Relaxed structures: Fm-3m Li2O(111) on F-43m GaN(111)A

4 cells of Li2O(111) on 4 of GaN(111)A, with [01-1] along [10-1]; the film is strained by −1.5% and −1.5% in the plane and +0.8% along its normal. The learned potential PET-MAD placed the film on the substrate, for up to three pairs of terminations. DFT then relaxed up to 6 Å on each side of the interface, with the rest of the substrate held and the rest of the film rigid, and the same atoms of each slab alone.

The interface (36 Ga, 56 Li, 36 N and 28 O atoms), relaxed in r2SCAN+rVV10:
156
Lattice="6.359 0 0 -3.1795 5.5071 0 0 0 56" pbc="T T F"
Ga -1.561 2.764 7.169
N -1.587 2.752 9.097
N 0.002 0 9.219
N 3.179 0 9.219
N 1.591 2.751 9.22
Ga 1.591 0.917 9.626
Ga 4.771 0.885 9.685
Ga 0.03 3.687 9.688
Ga 3.155 3.686 9.684
N 1.592 0.918 11.691
N 4.771 0.925 11.692
N -0.004 3.667 11.693
N 3.188 3.667 11.692
Ga 0.008 1.832 12.292
Ga 3.177 1.832 12.291
Ga -1.588 4.595 12.291
Ga 1.592 4.589 12.291
N 0 1.836 14.26
N 3.179 1.836 14.26
N -1.59 4.589 14.26
N 1.59 4.589 14.26
Ga 0 0 14.909
Ga 3.179 0 14.909
Ga -1.59 2.754 14.909
Ga 1.59 2.754 14.909
N 0 0 16.856
N 3.179 0 16.856
N -1.59 2.754 16.856
N 1.59 2.754 16.856
Ga 1.59 0.918 17.505
Ga 4.769 0.918 17.505
Ga 0 3.671 17.505
Ga 3.179 3.671 17.505
N 1.59 0.918 19.452
N 4.769 0.918 19.452
N 0 3.671 19.452
N 3.179 3.671 19.452
Ga 0 1.836 20.101
Ga 3.179 1.836 20.101
Ga -1.59 4.589 20.101
Ga 1.59 4.589 20.101
N 0 1.836 22.048
N 3.179 1.836 22.048
N -1.59 4.589 22.048
N 1.59 4.589 22.048
Ga 0 0 22.697
Ga 3.179 0 22.697
Ga -1.59 2.754 22.697
Ga 1.59 2.754 22.697
N 0 0 24.644
N 3.179 0 24.644
N -1.59 2.754 24.644
N 1.59 2.754 24.644
Ga 1.59 0.918 25.293
Ga 4.769 0.918 25.293
Ga 0 3.671 25.293
Ga 3.179 3.671 25.293
N 1.586 0.924 27.24
N 4.767 0.918 27.242
N 0.007 3.667 27.225
N 3.172 3.67 27.24
Ga -0.008 1.829 27.906
Ga 3.181 1.834 27.851
Ga -1.591 4.589 27.871
Ga 1.591 4.599 27.906
N -0.022 1.843 29.849
N -1.594 4.59 29.778
N 1.571 4.603 29.849
N 3.181 1.834 29.86
Ga 1.551 2.775 30.247
Ga -1.569 2.827 30.332
Li -3.131 5.477 30.346
Ga -0.054 5.45 30.332
Li 0.01 1.695 31.84
Li 1.716 4.648 31.84
Li 3.178 1.835 31.922
O 1.595 2.749 32.307
O 3.267 0.027 32.363
O 4.788 2.662 32.363
O 6.305 0.03 32.553
Li -0.102 3.729 32.902
Li 1.592 0.651 32.975
Li 3.41 3.8 32.975
Li 4.8 0.899 33.134
Li 1.626 2.731 34.256
Li -1.555 2.726 34.404
Li -3.174 5.502 34.427
Li 0.04 5.488 34.404
O 1.631 0.892 35.023
O 3.222 3.646 35.023
O 0.026 3.655 34.994
O 4.783 0.908 35.073
Li 0.055 1.831 35.687
Li 3.188 1.829 35.698
Li 1.62 4.541 35.687
Li -1.56 4.57 35.691
Li 1.62 0.898 37.018
Li 4.8 0.898 37.018
Li 0.031 3.652 37.018
Li 3.21 3.652 37.018
O 0.031 1.816 37.682
O 3.21 1.816 37.682
O -1.559 4.57 37.682
O 1.62 4.57 37.682
Li -1.559 2.734 38.347
Li 1.62 2.734 38.347
Li -3.149 5.488 38.347
Li 0.031 5.488 38.347
Li 0.031 1.816 39.675
Li 3.21 1.816 39.675
Li -1.559 4.57 39.675
Li 1.62 4.57 39.675
O -1.559 2.734 40.34
O 1.62 2.734 40.34
O -3.149 5.488 40.34
O 0.031 5.488 40.34
Li 1.62 0.898 41.004
Li 4.8 0.898 41.004
Li 0.031 3.652 41.004
Li 3.21 3.652 41.004
Li -1.559 2.734 42.333
Li 1.62 2.734 42.333
Li -3.149 5.488 42.333
Li 0.031 5.488 42.333
O 1.62 0.898 42.997
O 4.8 0.898 42.997
O 0.031 3.652 42.997
O 3.21 3.652 42.997
Li 0.031 1.816 43.661
Li 3.21 1.816 43.661
Li -1.559 4.57 43.661
Li 1.62 4.57 43.661
Li 1.623 0.898 44.972
Li 4.802 0.898 44.972
Li 0.033 3.652 44.972
Li 3.212 3.652 44.972
O 0.034 1.82 45.622
O 3.214 1.82 45.622
O -1.556 4.574 45.622
O 1.624 4.574 45.622
Li -1.557 2.733 46.287
Li 1.623 2.733 46.287
Li -3.147 5.487 46.287
Li 0.033 5.487 46.287
Li 0.033 1.82 47.607
Li 3.212 1.82 47.607
Li -1.557 4.573 47.607
Li 1.623 4.573 47.607
O -1.557 2.736 48.272
O 1.623 2.736 48.272
O -3.147 5.49 48.272
O 0.033 5.49 48.272
Li 1.623 0.899 48.91
Li 4.803 0.899 48.91
Li 0.034 3.653 48.91
Li 3.213 3.653 48.91

The strained slab of Fm-3m Li2O(111) alone (56 Li and 28 O atoms), relaxed in r2SCAN+rVV10:
84
Lattice="6.359 0 0 -3.1795 5.5071 0 0 0 30.24" pbc="T T F"
Li 0.032 1.816 6.528
Li 3.211 1.816 6.528
Li -1.558 4.57 6.528
Li 1.622 4.57 6.528
O -1.558 2.734 7.165
O 1.621 2.734 7.165
O -3.148 5.487 7.165
O 0.032 5.487 7.165
Li 1.621 0.898 7.835
Li 4.801 0.898 7.835
Li 0.031 3.652 7.835
Li 3.211 3.652 7.835
Li -1.559 2.734 9.157
Li 1.621 2.734 9.157
Li -3.148 5.488 9.157
Li 0.031 5.488 9.157
O 1.621 0.899 9.819
O 4.8 0.899 9.819
O 0.031 3.652 9.819
O 3.211 3.652 9.819
Li 0.031 1.816 10.482
Li 3.21 1.816 10.482
Li -1.559 4.57 10.482
Li 1.62 4.57 10.482
Li 1.62 0.899 11.798
Li 4.8 0.899 11.798
Li 0.03 3.653 11.798
Li 3.21 3.653 11.798
O 0.03 1.817 12.462
O 3.21 1.817 12.462
O -1.559 4.571 12.462
O 1.62 4.571 12.462
Li -1.559 2.735 13.126
Li 1.62 2.735 13.126
Li -3.149 5.489 13.126
Li 0.03 5.489 13.126
Li 0.03 1.817 14.455
Li 3.21 1.817 14.455
Li -1.559 4.571 14.455
Li 1.62 4.571 14.455
O -1.559 2.735 15.119
O 1.62 2.735 15.119
O -3.149 5.489 15.119
O 0.03 5.489 15.119
Li 1.62 0.899 15.784
Li 4.8 0.899 15.784
Li 0.03 3.653 15.784
Li 3.21 3.653 15.784
Li -1.559 2.735 17.112
Li 1.62 2.735 17.112
Li -3.149 5.489 17.112
Li 0.03 5.489 17.112
O 1.62 0.899 17.777
O 4.8 0.899 17.777
O 0.03 3.653 17.777
O 3.21 3.653 17.777
Li 0.03 1.817 18.441
Li 3.21 1.817 18.441
Li -1.559 4.571 18.441
Li 1.62 4.571 18.441
Li 1.622 0.899 19.752
Li 4.802 0.899 19.752
Li 0.033 3.653 19.752
Li 3.212 3.653 19.752
O 0.034 1.821 20.402
O 3.213 1.821 20.402
O -1.556 4.574 20.402
O 1.624 4.574 20.402
Li -1.557 2.734 21.067
Li 1.623 2.734 21.067
Li -3.147 5.488 21.067
Li 0.033 5.488 21.067
Li 0.033 1.821 22.386
Li 3.212 1.821 22.386
Li -1.557 4.574 22.386
Li 1.623 4.574 22.386
O -1.557 2.737 23.051
O 1.622 2.737 23.051
O -3.147 5.49 23.051
O 0.033 5.49 23.051
Li 1.623 0.9 23.69
Li 4.803 0.9 23.69
Li 0.033 3.653 23.69
Li 3.213 3.653 23.69
